Relaxed point defects in BaCd4Al12Se9S12 (Fmm2)

Each is one defect in a periodic cell, named by the atoms that it adds and removes. Nearby atoms may have rearranged, and its site needn't be the most stable one. Unless it was free, the lattice is the bulk crystal's, which may come from another functional.

One Cd vacancy (Al24Ba2Cd7S24Se18), relaxed in r2SCAN+rVV10:
75
Lattice="0 0 -10.536 -11.4604 0 5.268 0 15.1291 10.536" pbc="T T T"
Ba -0.033 0 -10.445
S -1.766 1.771 -7.975
Al -0.001 1.851 -6.643
Se -3.773 3.632 -5.163
Se -7.895 0 -5.131
Se -0.086 0 -5.149
Ba -0.002 7.565 -4.908
Al -5.706 3.726 -3.692
Al -1.875 3.734 -3.633
S -1.793 5.734 -2.651
S -1.793 9.395 -2.651
S -9.579 1.783 -2.61
S -5.667 1.813 -2.552
S -5.648 5.606 -2.481
S -1.856 1.875 -2.432
Cd -7.543 0 -1.657
Al -3.783 1.883 -1.351
Al -7.572 5.645 -1.356
Se -3.7 0 0.116
Se -7.592 3.672 0.083
Se -11.447 3.822 0.074
Se -3.792 3.867 0.106
Se -7.722 7.565 0.062
Se -3.792 11.263 0.106
Cd -2.557 7.565 0.827
Cd -9.012 0 0.885
Cd -6.219 0 0.992
Cd -5.183 7.565 0.953
Al -9.521 3.802 1.543
Al -1.867 3.745 1.582
Al -5.692 3.767 1.601
Al -5.692 11.362 1.601
Al -1.867 11.384 1.582
S -9.564 5.743 2.606
S -9.564 9.387 2.606
S -1.766 13.358 2.561
S -9.506 1.889 2.73
S -5.73 1.862 2.788
S -5.72 5.622 2.835
S -1.85 5.633 2.79
S -5.72 9.507 2.835
S -1.85 9.496 2.79
S -5.73 13.267 2.788
Al -11.408 5.625 3.829
Al -11.408 9.504 3.829
Al -3.776 5.614 3.946
Al -3.776 9.515 3.946
Al -0.001 13.278 3.893
Al -7.627 1.86 3.993
Al -7.627 13.269 3.993
Se -11.406 7.565 5.279
Se -3.624 7.565 5.333
Se -11.39 3.713 5.359
Se -7.616 3.883 5.353
Se -7.616 11.246 5.353
Se -11.39 11.416 5.359
Se -3.773 11.497 5.373
Cd -8.797 7.565 6.068
Cd -6.167 7.565 6.208
Al -5.706 11.403 6.844
Al -9.487 3.76 6.872
Al -9.487 11.369 6.872
Al -1.875 11.395 6.903
S -9.579 13.346 7.926
S -5.667 13.316 7.984
S -9.52 5.643 8.071
S -9.52 9.486 8.071
S -5.648 9.523 8.055
S -1.856 13.254 8.104
Al -7.572 9.484 9.18
Al -3.783 13.247 9.185
Se -11.447 11.307 10.61
Se -7.592 11.457 10.619
Al -9.521 11.327 12.079
S -9.506 13.24 13.266
